Relaxed structures: Fm-3m SrSe(100) on Fm-3m ZrO2(111)

5 cells of SrSe(100) on 9 of ZrO2(111), with [001] along [1-21]; the film is strained by +3.5% and −0.5% in the plane and −0.2% along its normal. The learned potential PET-MAD placed the film on the substrate, for up to three pairs of terminations. DFT then relaxed up to 6 Å on each side of the interface, with the rest of the substrate held and the rest of the film rigid, and the same atoms of each slab alone.

The interface (126 O, 30 Se, 30 Sr and 63 Zr atoms), relaxed in r2SCAN+rVV10:
249
Lattice="0 6.2226 0 -16.1667 -3.1113 0 0 0 50.4" pbc="T T F"
O -16.164 -1.037 6.502
O -12.571 -1.037 6.502
O -8.979 -1.037 6.502
O -5.386 -1.037 6.502
O -14.368 2.074 6.502
O -10.775 2.074 6.502
O -7.182 2.074 6.502
O -3.59 2.074 6.502
O -1.793 5.186 6.502
Zr -14.372 -0.008 7.296
Zr -10.78 -0.008 7.296
Zr -7.187 -0.008 7.296
Zr -3.594 -0.008 7.296
Zr -12.576 3.103 7.296
Zr -8.983 3.103 7.296
Zr -5.391 3.103 7.296
Zr -1.798 3.103 7.296
Zr -0.002 6.214 7.296
O -14.368 -2.076 8.036
O -16.165 1.035 8.036
O -12.572 1.035 8.036
O -8.979 1.035 8.036
O -5.387 1.035 8.036
O -1.794 1.035 8.036
O -10.776 4.146 8.036
O -7.183 4.146 8.036
O -3.591 4.146 8.036
O -14.37 -0.002 9.444
O -10.777 -0.002 9.444
O -7.184 -0.002 9.444
O -3.592 -0.002 9.444
O -12.573 3.109 9.444
O -8.981 3.109 9.444
O -5.388 3.109 9.444
O -1.796 3.109 9.444
O 0.001 6.22 9.444
Zr -14.375 -2.076 10.19
Zr -12.579 1.035 10.19
Zr -8.986 1.035 10.19
Zr -5.393 1.035 10.19
Zr -1.801 1.035 10.19
Zr -10.782 4.146 10.19
Zr -7.19 4.146 10.19
Zr -3.597 4.146 10.19
Zr -0.004 4.146 10.19
O -12.573 -1.039 10.918
O -8.981 -1.039 10.918
O -14.37 2.072 10.918
O -10.777 2.072 10.918
O -7.184 2.072 10.918
O -3.592 2.072 10.918
O 0.001 2.073 10.918
O -5.388 5.184 10.918
O -1.796 5.184 10.918
O -14.37 -2.074 12.388
O -10.778 -2.074 12.388
O -12.574 1.037 12.388
O -8.982 1.037 12.388
O -5.389 1.037 12.388
O -1.796 1.037 12.388
O -7.185 4.148 12.388
O -3.593 4.148 12.388
O 0 4.148 12.388
Zr -12.574 -1.037 13.122
Zr -8.982 -1.037 13.122
Zr -5.389 -1.037 13.122
Zr -14.37 2.074 13.122
Zr -10.778 2.074 13.122
Zr -7.185 2.074 13.122
Zr -3.593 2.074 13.122
Zr 0 2.074 13.122
Zr -1.796 5.186 13.122
O -14.37 0 13.855
O -10.778 0 13.855
O -7.185 0 13.855
O -3.593 0 13.855
O 0 0 13.855
O -12.574 3.111 13.855
O -8.982 3.111 13.855
O -5.389 3.111 13.855
O -1.796 3.111 13.855
O -12.574 -1.037 15.322
O -8.982 -1.037 15.322
O -5.389 -1.037 15.322
O -14.37 2.074 15.322
O -10.778 2.074 15.322
O -7.185 2.074 15.322
O -3.593 2.074 15.322
O 0 2.074 15.322
O -1.796 5.186 15.322
Zr -14.37 0 16.055
Zr -10.778 0 16.055
Zr -7.185 0 16.055
Zr -3.593 0 16.055
Zr 0 0 16.055
Zr -12.574 3.111 16.055
Zr -8.982 3.111 16.055
Zr -5.389 3.111 16.055
Zr -1.796 3.111 16.055
O -14.37 -2.074 16.788
O -10.778 -2.074 16.788
O -12.574 1.037 16.788
O -8.982 1.037 16.788
O -5.389 1.037 16.788
O -1.796 1.037 16.788
O -7.185 4.148 16.788
O -3.593 4.148 16.788
O 0 4.148 16.788
O -14.37 0 18.255
O -10.778 0 18.255
O -7.185 0 18.255
O -3.593 0 18.255
O 0 0 18.255
O -12.574 3.111 18.255
O -8.982 3.111 18.255
O -5.389 3.111 18.255
O -1.796 3.111 18.255
Zr -14.37 -2.074 18.988
Zr -10.778 -2.074 18.988
Zr -12.574 1.037 18.988
Zr -8.982 1.037 18.988
Zr -5.389 1.037 18.988
Zr -1.796 1.037 18.988
Zr -7.185 4.148 18.988
Zr -3.593 4.148 18.988
Zr 0 4.148 18.988
O -12.574 -1.037 19.722
O -8.982 -1.037 19.722
O -5.389 -1.037 19.722
O -14.37 2.074 19.722
O -10.778 2.074 19.722
O -7.185 2.074 19.722
O -3.593 2.074 19.722
O 0 2.074 19.722
O -1.796 5.186 19.722
O -1.765 1.003 21.144
O -10.78 4.065 21.106
O -14.452 -2.168 21.214
O -5.393 0.996 21.232
O -12.639 1.169 21.215
O -8.914 1.163 21.206
O -7.073 4.056 21.235
O -3.648 4.225 21.175
O -16.146 1.092 21.273
Zr -12.501 -1.023 21.931
Zr -9.081 -1.021 21.933
Zr -14.374 2.096 21.883
Zr -10.771 2.079 21.926
Zr -7.168 2.056 21.9
Zr -3.505 2.051 21.9
Zr -5.378 5.166 21.924
Zr -1.826 5.176 21.949
Zr -0.053 2.092 22.019
O -10.779 0.006 22.239
O -14.295 -0.153 22.606
O -7.273 -0.106 22.619
O -1.903 3.132 22.556
O -9.081 3.252 22.744
O -3.445 0.097 22.828
O -5.174 3 22.834
O -12.454 3.247 22.77
O -0.203 0.056 22.901
O -14.285 2.01 23.931
O -5.37 -0.95 24.007
O -7.313 2.046 23.954
O -0.063 2.493 24.091
O -9.258 -0.867 24.198
O -12.283 -0.818 24.2
O -10.73 1.847 24.159
Zr -14.238 0.024 24.688
Zr -7.301 0.009 24.681
O -1.896 5.032 24.693
O -3.317 2.02 24.78
Zr -12.547 3.14 24.845
Zr -8.992 3.152 24.838
Zr -5.439 3.053 24.881
Zr -16.052 2.94 24.974
Zr -3.817 -0.107 25.059
O -14.301 -2.05 25.261
O -7.239 4.173 25.335
Zr -10.772 0.146 25.383
Zr -1.575 2.996 25.384
O -5.657 1.059 25.564
O -8.776 1.115 25.836
O -12.707 1.198 25.795
O -10.79 3.914 25.846
O -15.635 1.132 25.891
O -4.258 4.278 26.014
O -1.016 1.087 26.083
Se -10.844 0.478 28.195
Sr -14.164 0.77 28.154
Se -1.394 3.704 28.186
Sr -7.62 0.726 28.251
Se -4.253 0.673 28.295
Se -14.047 -2.414 28.386
Sr -1.148 0.646 28.448
Sr -10.866 3.656 28.367
Se -7.701 3.777 28.397
Sr -4.482 3.835 28.419
Sr -14.096 -2.462 31.434
Sr -10.888 0.598 31.422
Se -7.654 0.646 31.395
Sr -4.41 0.649 31.425
Se -14.129 0.653 31.362
Sr -1.186 3.737 31.426
Sr -7.654 3.756 31.449
Se -1.169 0.627 31.485
Se -10.877 3.71 31.452
Se -4.404 3.76 31.481
Se -14.111 -2.473 34.541
Sr -14.111 0.638 34.541
Se -10.878 0.638 34.541
Sr -7.644 0.638 34.541
Se -4.411 0.638 34.541
Sr -1.177 0.638 34.541
Sr -10.878 3.75 34.541
Se -7.644 3.75 34.541
Sr -4.411 3.75 34.541
Se -1.177 3.75 34.541
Sr -14.111 -2.473 37.66
Se -14.111 0.638 37.66
Sr -10.878 0.638 37.66
Se -7.644 0.638 37.66
Sr -4.411 0.638 37.66
Se -1.177 0.638 37.66
Se -10.878 3.75 37.66
Sr -7.644 3.75 37.66
Se -4.411 3.75 37.66
Sr -1.177 3.75 37.66
Se -14.111 -2.469 40.758
Sr -14.102 0.643 40.784
Se -10.878 0.642 40.758
Sr -7.636 0.643 40.784
Se -4.412 0.642 40.758
Sr -1.169 0.643 40.784
Sr -10.869 3.754 40.784
Se -7.645 3.754 40.758
Sr -4.402 3.754 40.784
Se -1.178 3.754 40.758
Sr -14.109 -2.469 43.804
Sr -10.876 0.642 43.804
Sr -4.409 0.642 43.804
Sr -7.643 3.753 43.804
Sr -1.176 3.753 43.804
Se -14.11 0.643 43.887
Se -7.644 0.643 43.887
Se -1.177 0.643 43.887
Se -10.877 3.754 43.887
Se -4.41 3.754 43.887

The strained slab of Fm-3m SrSe(100) alone (30 Se and 30 Sr atoms), relaxed in r2SCAN+rVV10:
60
Lattice="0 6.2226 0 -16.1667 -3.1113 0 0 0 28.8" pbc="T T F"
Se -14.105 -2.43 6.614
Se -10.871 0.682 6.614
Se -4.404 0.682 6.614
Se -7.638 3.793 6.614
Se -1.171 3.793 6.614
Sr -14.104 0.681 6.696
Sr -7.637 0.681 6.696
Sr -1.17 0.681 6.696
Sr -10.87 3.792 6.696
Sr -4.404 3.792 6.696
Sr -14.104 -2.432 9.716
Se -14.105 0.681 9.742
Sr -10.87 0.68 9.716
Se -7.638 0.681 9.742
Sr -4.404 0.68 9.716
Se -1.172 0.681 9.742
Se -10.872 3.792 9.742
Sr -7.637 3.791 9.716
Se -4.405 3.792 9.742
Sr -1.17 3.791 9.716
Se -14.105 -2.434 12.84
Sr -14.105 0.678 12.84
Se -10.872 0.678 12.84
Sr -7.639 0.678 12.84
Se -4.405 0.678 12.84
Sr -1.172 0.678 12.84
Sr -10.872 3.789 12.84
Se -7.639 3.789 12.84
Sr -4.405 3.789 12.84
Se -1.172 3.789 12.84
Sr -14.105 -2.434 15.958
Se -14.105 0.678 15.958
Sr -10.872 0.678 15.958
Se -7.639 0.678 15.958
Sr -4.405 0.678 15.958
Se -1.172 0.678 15.958
Se -10.872 3.789 15.958
Sr -7.639 3.789 15.958
Se -4.405 3.789 15.958
Sr -1.172 3.789 15.958
Se -14.106 -2.43 19.057
Sr -14.097 0.682 19.083
Se -10.873 0.682 19.057
Sr -7.63 0.682 19.083
Se -4.406 0.682 19.057
Sr -1.163 0.682 19.083
Sr -10.863 3.794 19.083
Se -7.64 3.793 19.057
Sr -4.397 3.794 19.083
Se -1.173 3.793 19.057
Sr -14.104 -2.43 22.103
Sr -10.87 0.681 22.103
Sr -4.404 0.681 22.103
Sr -7.637 3.793 22.103
Sr -1.171 3.793 22.103
Se -14.105 0.682 22.186
Se -7.638 0.682 22.186
Se -1.172 0.682 22.186
Se -10.872 3.793 22.186
Se -4.405 3.793 22.186
